Relaxed structures: amorphous Ge27S40Se33

A learned potential made each cell by melting and quenching, and DFT then relaxed it at 0 K.

A cell of the glass, with its volume free (Ge27S40Se33), relaxed in r2SCAN+rVV10:
100
Lattice="14.3575 0 0 0 14.3575 0 0 0 14.3575" pbc="T T T"
S 5.514 6.672 0.346
Se 2.167 9.578 0.404
S 1.206 13.31 0.419
S 7.594 0.449 0.621
Ge 2.756 3.093 0.641
S 11.103 12.963 0.558
Ge 11.414 2.451 0.659
Ge 5.884 4.501 0.699
Se 10.24 9.404 1.018
Ge 0.005 0.646 1.217
Ge 9.439 11.597 1.16
Ge 3.165 14.068 1.184
Se 4.794 12.37 1.35
Se 12.687 4.252 1.474
Ge 11.18 6.037 1.632
S 7.697 3.771 1.828
S 12.905 7.447 1.858
S 1.096 2.46 2.001
S 4.225 3.928 2.102
S 10.375 1.652 2.458
Ge 11.353 13.996 2.534
Ge 11.902 9.263 2.683
S 7.879 6.803 2.887
S 13.528 10.755 2.897
S 5.986 9.682 3.003
Se 8.462 12.447 3.122
S 13.483 14.279 3.12
S 3.08 0.273 3.364
Se 9.786 6.066 3.62
Ge 4.247 12.744 3.66
Se 7.817 8.892 3.854
Se 3.166 7.26 4.1
S 10.401 12.843 4.185
Ge 4.322 9.288 4.522
Se 2.79 11.097 4.519
S 11.197 9.239 4.805
Ge 12.943 10.668 5.093
S 5.997 13.044 5.069
S 5.819 5.151 5.335
Se 2.392 3.273 5.44
S 13.007 2.27 5.488
Se 9.451 2.416 5.967
S 0.271 9.34 5.971
Ge 4.364 6.724 6.069
Se 12.745 12.614 6.236
Se 5.311 0.238 6.431
Ge 0.556 2.385 6.638
S 5.145 8.773 6.55
Se 5.971 3.707 6.998
S 10.336 4.16 7.012
Se 0.977 0.104 7.166
Ge 3.643 3.789 7.393
Ge 12.195 2.97 7.453
Se 9.684 12.92 7.623
S 3.245 5.961 7.84
Ge 9.516 0.953 7.888
Ge 13.948 8.856 7.976
Se 12.405 7.072 8.306
S 14.14 3.646 8.353
Se 4.541 13.435 8.371
Se 7.586 12.27 8.512
Ge 2.632 0.431 8.786
S 11.489 1.374 8.851
Se 12.587 10.618 9.114
S 7.781 1.51 9.194
Se 6.307 6.981 9.258
Se 3.162 2.679 9.406
S 9.397 9.198 9.378
Se 1.334 8.519 9.536
Se 1.997 10.763 9.757
Ge 11.461 8.554 9.894
Ge 7.66 13.885 10.221
Ge 8.293 7.558 10.418
Se 9.594 5.579 10.531
Se 14.008 13.764 10.644
Ge 14.318 11.426 10.754
S 5.846 5.537 10.879
Se 1.943 14.081 11.013
S 0.052 5.631 11.561
Se 5.858 13.685 11.727
S 9.366 13.771 11.684
Se 3.973 8.453 11.788
S 1.634 4.461 11.896
Se 12.572 4.366 11.957
Se 11.865 8.271 12.188
Ge 10.969 6.082 12.39
S 7.689 8.296 12.423
Ge 5.789 7.105 12.521
S 13.903 10.868 12.886
S 6.352 3.449 13.133
Ge 7.735 13.497 13.191
S 9.985 2.736 13.303
S 0.59 9.133 13.342
Se 4.045 10.131 13.393
S 2.473 4.938 13.743
Se 3.805 1.305 13.904
S 12.911 1.139 13.968
S 7.82 11.422 13.982
S 9.749 6.169 14.272
Ge 8.014 2.539 14.351

A cell of the glass, with its volume free (Ge27S40Se33), relaxed in r2SCAN+rVV10:
100
Lattice="14.2361 0 0 0 14.2361 0 0 0 14.2361" pbc="T T T"
Ge 5.998 2.957 0.219
Se 10.447 7.17 0.502
Ge 7.133 10.753 0.519
S 3.51 9.568 0.607
Ge 11.272 2.737 0.853
Ge 0.035 2.948 0.928
S 6.751 8.574 0.88
S 4.109 2.603 1.341
Se 7.462 4.52 1.386
Ge 1.291 13.739 1.648
Se 3.602 13.217 1.749
S 12.633 4.198 1.871
Se 9.983 1.28 2.21
Se 2.319 6.95 2.272
S 1.148 1.652 2.38
S 7.073 11.773 2.507
Ge 10.932 8.091 2.661
Se 13.267 8.486 2.674
S 10.149 10.13 3.156
S 6.313 4.76 3.253
S 0.669 12.386 3.319
Se 12.716 12.6 3.368
Se 1.157 5.348 3.522
Se 10.447 6.065 3.788
Se 3.91 7.758 3.773
S 3.785 10.006 3.852
Ge 8.012 10.204 3.852
S 7.27 8.094 4.024
Se 6.737 0.903 4.072
Ge 13.82 6.92 4.366
Ge 10.542 1.749 4.469
Ge 7.151 3.207 4.652
S 12.721 2.27 4.756
S 4.895 0.594 5.266
S 9.304 3.425 5.305
S 11.993 6.065 5.351
Se 10.013 13.9 5.427
Ge 12.294 13.286 5.595
Se 3.991 10.883 5.829
S 7.952 11.176 5.877
Se 6.295 7.96 6.009
Se 0.511 8.348 6.018
Se 2.092 12.254 6.3
Se 13.451 0.963 6.404
S 5.981 3.731 6.478
S 1.341 4.722 6.751
S 9.935 8.114 6.78
Ge 8.042 9.236 6.99
S 12.349 11.573 7.045
Ge 5.698 1.603 7.116
Ge 1.42 6.816 7.578
S 7.627 0.637 7.663
Se 11.997 4.038 8.278
Se 3.516 7.643 8.386
Ge 1.576 11.67 8.509
Ge 0.116 4.382 8.598
S 4.415 1.866 8.927
Ge 9.377 7.505 8.889
S 0.433 9.799 8.986
Ge 12.445 12.697 8.981
S 11.079 0.222 9.23
Se 8.394 5.347 9.246
S 7.93 9.227 9.217
Se 0.384 13.55 9.343
S 1.206 2.725 9.544
Se 6.137 5.917 9.457
S 0.374 6.385 9.529
S 3.45 11.15 9.653
Ge 7.244 0.283 9.831
Se 11.577 7.449 9.789
Ge 2.41 9.17 9.855
Se 4.898 0.066 10.109
S 11.611 3.763 10.385
S 8.08 12.545 10.409
S 11.58 11.405 10.608
S 8.302 2.041 10.736
Ge 10.197 13.148 10.819
Se 11.577 5.871 11.436
S 5.409 9.206 11.406
Se 0.192 2.337 11.524
Ge 6.106 7.074 11.574
S 1.837 8.544 11.898
S 8.275 6.979 12.133
Se 5.007 3.458 12.333
S 1.923 1.402 12.536
Se 2.1 12.317 12.531
Ge 8.835 1.509 12.839
Ge 3.839 8.55 12.872
Se 10.35 13.923 13.047
S 4.58 6.471 13.135
Se 5.814 11.997 13.236
Se 9.808 3.624 13.417
Ge 3.038 3.055 13.635
S 9.04 10.501 13.591
Ge 8.59 8.324 13.89
S 12.897 1.585 14.029
Se 0.3 12.651 13.984
S 1.358 4.473 14.149
Se 7.068 0.851 14.226
Ge 3.678 11.701 14.19

A cell of the glass, with its volume free (Ge27S40Se33), relaxed in r2SCAN+rVV10:
100
Lattice="14.4419 0 0 0 14.4419 0 0 0 14.4419" pbc="T T T"
S 13.662 11.505 0.231
S 7.589 0.664 0.322
S 1.65 14.192 0.496
S 8.296 5.601 0.578
Ge 10.336 6.574 0.688
Ge 13.531 4.52 0.953
S 4.546 5.942 1.12
S 8.856 3.747 1.239
Ge 1.516 1.864 1.293
S 0.622 6.134 1.346
Se 3.788 2.561 1.366
Ge 3.954 8.06 1.427
S 5.786 9.328 1.416
Ge 14.253 13.306 1.419
S 12.509 0.27 1.528
Ge 4.104 4.502 2.756
S 10.924 6.714 2.866
Se 2.312 8.756 2.95
Se 12.425 3.864 2.972
S 9.734 14.085 3.001
S 11.255 8.73 3.135
Ge 13.159 1.613 3.197
S 5.473 0.551 3.355
S 0.93 1.728 3.413
Se 8.378 10.688 3.393
S 6.156 4.132 3.557
Ge 6.344 9.437 3.578
Se 0.266 12.537 3.63
Se 12.615 11.61 4.08
S 9.886 9.458 4.448
Se 2.528 4.858 4.466
Ge 11.272 13.538 4.543
Se 6.257 13.375 4.646
Ge 6.086 2.224 4.708
Ge 2.089 7.184 4.686
Se 14.147 7.379 4.673
Se 6.301 7.379 4.765
S 4.844 10.529 4.829
Ge 8.423 14.306 4.81
S 12.434 0.901 5.18
S 8.233 2.041 5.295
S 2.964 1.707 5.874
Se 14.276 3.641 6.231
Ge 4.918 8.724 6.158
S 11.171 5.947 6.349
Ge 13.417 5.864 6.299
Se 9.773 13.112 6.348
S 2.849 8.002 6.626
Se 2.535 12.736 6.596
Se 4.953 2.152 6.791
S 1.937 0.429 7.003
S 13.539 10.011 7.367
S 5.559 5.554 7.677
Se 11.47 10.505 8.012
Se 7.999 8.463 8.201
Se 5.844 9.362 8.282
S 14.035 6.277 8.408
Ge 13.95 4.018 8.549
Ge 10.831 5.35 8.503
Se 8.68 4.436 8.632
Se 3.284 12.1 8.716
Se 14.071 13.269 8.796
Ge 7.273 6.31 8.913
Se 0.296 9.433 9.105
S 11.888 3.506 9.21
S 2.608 6.06 9.452
Ge 12.081 12.241 9.534
Ge 1.111 11.629 9.637
Ge 4.634 5.18 9.686
Se 10.501 13.996 9.687
S 0.891 2.928 9.93
Se 11.067 7.262 9.903
Se 4.328 2.845 10.173
Se 7.363 0.32 10.917
Ge 1.527 4.826 10.955
Se 6.142 6.41 11.006
S 12.274 11.015 11.422
S 13.949 5.603 11.507
S 9.602 6.551 11.505
Ge 5.815 1.92 11.797
S 1.392 11.795 11.862
Ge 10.909 14.431 12.008
S 0.09 7.407 12.278
Se 4.618 12.938 12.344
Se 13.245 0.091 12.434
Se 10.446 2.266 12.513
S 8.92 8.167 12.458
Ge 13.744 12.239 12.551
S 6.864 3.602 12.794
S 2.663 4.841 12.872
Ge 7.812 13.723 13.02
Se 4.178 0.655 13.069
S 9.851 12.842 13.175
S 6.304 12.158 13.544
Ge 1.554 6.603 13.779
Se 2.917 8.549 13.809
Ge 8.482 2.469 13.862
Se 11.848 5.247 13.875
Se 10.277 8.75 14.16
S 0.039 2.8 14.331

A cell of the glass, with its volume free (Ge27S40Se33), relaxed in r2SCAN+rVV10:
100
Lattice="14.3128 0 0 0 14.3128 0 0 0 14.3128" pbc="T T T"
Ge 13.298 13.209 0.092
S 11.579 6.994 0.225
Se 11.362 11.852 0.175
Ge 12.429 4.923 0.298
Se 2.141 1.846 0.605
Se 3.118 12.397 0.558
Ge 11.106 1.483 0.812
Ge 13.705 7.5 0.771
S 10.738 3.687 1.033
Ge 7.839 9.996 1.494
Se 7.454 12.319 1.509
S 7.09 5.498 1.605
Ge 1.907 14.064 1.699
Se 14.222 5.417 1.801
Se 13.97 9.603 1.839
S 14.186 13.189 2.144
S 6.047 9.128 2.424
Se 3.339 4.456 2.459
Se 9.841 9.384 2.643
S 11.318 0.923 2.984
Ge 7.043 7.245 3.033
Ge 5.655 4.662 3.095
Se 10.488 13.185 3.153
Se 8.367 2.196 3.415
S 2.922 0.157 3.658
S 14.273 2.197 3.916
Se 6.109 2.442 3.87
S 1.941 7.249 3.875
Ge 0.895 9.208 3.85
Se 2.58 10.88 3.855
S 9.003 7.806 3.971
S 5.673 6.41 4.538
S 3.029 4.512 4.677
Ge 1.165 0.614 4.972
Ge 1.132 3.481 5.318
Ge 9.509 13.362 5.315
Se 9.29 2.828 5.587
S 9.31 11.139 5.691
S 0.178 13.068 5.714
S 8.263 4.674 5.94
Ge 1.078 6.991 5.922
Se 13.99 8.949 5.892
Ge 2.119 11.94 5.925
Se 7.302 13.945 5.995
S 11.224 0.186 6.204
Se 13.98 5.107 6.224
S 3.825 13.271 6.534
S 1.827 1.862 6.702
Se 6.221 4.176 6.8
S 5.904 10.334 6.952
Ge 7.597 11.782 6.973
S 2.89 6.893 7.235
Se 2.218 10.488 7.804
Ge 4.321 11.584 7.939
S 9.303 8.71 8.001
Se 10.605 1.128 8.145
Se 12.004 11.483 8.14
Se 12.4 2.606 8.29
S 6.236 5.8 8.326
Ge 10.009 10.59 9.004
S 8.363 12.128 9.039
Ge 2.517 5.876 9.205
Se 7.134 2.38 9.447
Se 3.447 3.69 9.368
S 14.303 14.029 9.379
Ge 5.727 4.256 9.866
Se 0.243 5.753 9.86
Se 13.733 1.7 10.047
S 4.997 12.087 9.997
Se 10.078 5.984 10.093
Ge 12.611 12.685 10.1
Ge 9.049 8.099 10.157
S 3.498 7.394 10.518
Se 6.725 8.413 10.557
Se 2.956 12.524 10.831
S 10.357 9.696 11.037
Se 10.901 14.076 10.994
S 7.988 2.164 11.494
S 9.83 3.075 11.536
Se 13.396 11.01 11.596
S 5.993 4.874 11.984
S 9.687 5.021 12.081
Ge 0.553 5.774 12.24
Ge 4.193 6.167 12.24
S 8.352 12.078 12.234
S 13.246 4.265 12.636
Se 1.964 1.124 12.69
Ge 6.371 8.862 12.859
S 0.351 12.268 12.851
Ge 3.505 13.66 12.864
Se 5.702 0.175 13.02
Se 2.519 4.722 13.047
S 0.448 7.837 13.112
Ge 10.056 13.23 13.053
S 5.21 10.753 13.173
Ge 6.658 12.398 13.6
S 4.765 7.6 13.823
S 12.886 1.049 13.872
S 8.313 8.845 13.933
S 9.239 0.652 14.232

A cell of the glass, with its volume free (Ge27S40Se33), relaxed in r2SCAN+rVV10:
100
Lattice="14.1599 0 0 0 14.1599 0 0 0 14.1599" pbc="T T T"
Se 4.942 13.267 0.022
Se 7.359 5.25 0.093
Ge 6.072 1.14 0.42
S 4.268 2.496 0.496
Se 10.51 2.864 0.486
S 13.405 11.08 0.635
Se 6.694 11.833 0.684
S 0.646 3.824 1.4
Ge 11.915 12.542 1.422
S 4.03 5.639 1.514
S 4.91 8.935 1.775
S 8.254 8.928 1.985
Se 10.746 5.795 2.108
Se 12.882 0.49 2.223
S 13.806 9.912 2.232
S 0.868 0.032 2.264
Ge 4.787 3.699 2.269
Se 12.183 8.047 2.296
Se 6.91 1.099 2.66
Ge 10.295 9.301 2.94
Se 7.041 3.447 2.959
Ge 4.732 7.095 3.042
Se 6.644 12.14 2.999
Se 10.519 11.66 3.143
Se 14.13 4.927 3.188
Ge 5.03 10.469 3.413
Se 2.781 11.084 3.729
Se 9.707 4.987 4.01
S 6.652 6.383 3.974
Se 3.122 2.913 4.085
Ge 7.647 8.423 4.062
Ge 1.941 5.132 4.523
Ge 0.997 13.699 4.459
Se 2.975 7.275 4.593
S 10.719 0.433 4.803
S 11.304 3.826 5.023
S 9.617 8.641 5.017
Se 13.647 11.966 5.035
Se 3.231 13.089 4.959
Se 5.954 9.519 5.36
S 0.093 1.188 5.682
Ge 12.563 13.877 5.862
S 5.85 1.131 6.03
Ge 4.302 2.697 6.253
S 8.343 12.312 6.259
S 5.053 4.75 6.661
Ge 9.743 14.009 6.72
Se 1.222 4.921 6.763
Se 12.37 7.037 6.808
Ge 11.403 4.892 6.976
S 2.826 1.827 7.707
Se 8.944 1.78 7.808
Ge 3.279 5.54 7.793
S 12.478 3.106 7.865
S 8.823 7.009 7.883
S 3.612 7.74 7.884
S 11.605 13.493 7.855
Ge 6.737 1.106 8.141
S 9.429 5.057 8.064
Se 10.943 10.318 8.184
Ge 8.711 11.173 8.164
Ge 10.806 7.948 8.37
S 7.1 9.662 8.466
Se 0.681 9.984 8.517
S 6.553 13.305 9.303
Ge 2.135 8.353 9.444
Ge 3.788 2.644 9.544
S 6.018 2.75 9.455
Se 13.582 3.657 9.713
S 8.483 12.802 9.737
S 0.068 14.049 9.709
S 3.293 4.793 9.892
S 3.163 12.356 9.859
S 0.763 6.72 10.075
S 11.376 7.023 10.326
S 13.738 10.179 10.421
Ge 7.227 9.299 10.708
Ge 13.135 1.576 10.782
Se 10.798 1.188 10.929
Ge 13.292 8.017 10.894
S 6.586 7.177 10.96
Ge 1.88 13.791 10.979
S 3.403 8.752 11.23
S 9.173 4.463 11.418
Se 3.005 1.657 11.536
Se 9.427 9.682 11.509
Ge 3.737 10.933 11.493
Se 6.087 11.052 11.859
Ge 8.172 6.292 12.285
S 7.42 1.595 12.849
Se 13.675 1.609 13.081
S 13.267 7.956 13.128
S 1.655 13.159 13.134
Se 9.398 8.09 13.226
S 2.27 11.204 13.166
Ge 11.332 1.081 13.258
Se 12.951 5.782 13.277
Ge 8.606 3.452 13.351
S 10.702 13.156 13.794
Se 1.012 5.161 13.873

A cell of the glass, with its volume free (Ge27S40Se33), relaxed in r2SCAN+rVV10:
100
Lattice="14.3906 0 0 0 14.3906 0 0 0 14.3906" pbc="T T T"
Ge 11.479 11.161 0.038
S 2.624 1.563 0.31
Se 13.819 11.388 0.453
Se 4.28 12.436 0.672
Se 8.517 0.46 0.784
S 12.959 0.966 0.896
Se 4.758 4.836 0.998
S 2.705 10.861 0.954
Ge 3.061 3.316 1.637
S 8.525 11.178 1.657
Ge 3.212 14.309 1.723
Se 11.583 4.026 1.852
S 1.128 4.378 2.112
S 5.698 9.065 2.094
S 8.199 2.116 2.2
Se 10.651 10.945 2.28
Ge 12.915 2.278 2.717
S 2.783 7.626 2.848
Se 9.009 7.545 2.926
Ge 7.705 9.548 2.947
Ge 2.01 11.332 3.014
Se 4.926 0.814 3.076
Se 1.408 13.616 3.085
Se 14.335 10.243 3.422
S 0.49 3.015 3.514
S 13.755 6.593 3.547
S 3.828 2.638 3.635
S 7.401 6.23 3.662
Ge 4.337 8.913 3.846
Se 10.794 14.178 3.808
Ge 0.93 8.137 3.928
Ge 8.778 1.064 4.103
S 12.245 1.238 4.584
Se 12.143 7.694 4.589
S 3.572 10.894 4.551
S 7.335 14.043 5.115
Se 7.526 10.434 5.154
Ge 6.924 7.032 5.722
Se 8.918 2.699 5.818
S 4.863 7.904 5.77
Se 1.283 8.188 6.262
Se 8.564 8.653 6.309
S 1.578 1.56 6.491
S 0.213 12.835 6.521
Ge 13.341 8.327 6.582
Ge 7.988 0.815 6.923
S 12.375 10.316 6.922
S 6.568 5.324 7.148
Se 3.847 12.938 7.242
S 9.937 6.207 7.374
S 1.082 4.823 7.56
Ge 1.775 14.027 7.579
Se 9.919 14.215 7.916
Se 3.221 5.005 8.03
Ge 14.019 11.327 8.017
S 6.302 1.373 8.285
Ge 0.881 2.704 8.301
S 13.049 7.035 8.375
S 6.82 12.088 8.531
Ge 8.178 5.707 8.653
Se 10.992 7.552 8.837
S 1.303 10.095 8.838
Ge 5.385 13.777 8.827
Se 13.129 1.966 9.119
Se 11.88 3.944 9.32
Ge 8.687 12.912 9.414
Se 1.283 0.024 9.895
Se 2.517 2.043 9.91
S 8.481 3.898 9.907
Se 7.682 7.573 10.034
S 9.855 11.117 10.006
S 13.276 12.14 9.988
Ge 2.821 5.766 10.257
S 3.104 7.966 10.657
S 0.669 5.646 10.784
Ge 0.371 10.679 10.788
Se 6.44 4.088 10.891
Se 4.586 13.759 11.085
S 8.367 14.375 11.084
Ge 11.607 4.084 11.691
S 3.789 4.511 11.883
Ge 7.169 6.159 11.886
Ge 1.286 7.493 11.901
Se 13.752 8.856 11.939
S 10.778 6.177 12.103
Ge 9.425 11.233 12.195
Ge 6.674 13.465 12.2
S 1.67 11.734 12.275
Se 7.078 11.154 12.584
Se 10.263 2.451 12.774
S 13.483 3.761 12.899
S 5.737 7.368 13.134
S 10.519 9.547 13.152
S 0.168 12.738 13.217
Se 10.579 13.018 13.256
Se 9.03 5.945 13.391
Ge 3.99 6.021 13.515
S 2.079 7.113 13.972
Se 6.292 0.373 14.173
Ge 12.058 2.754 14.286
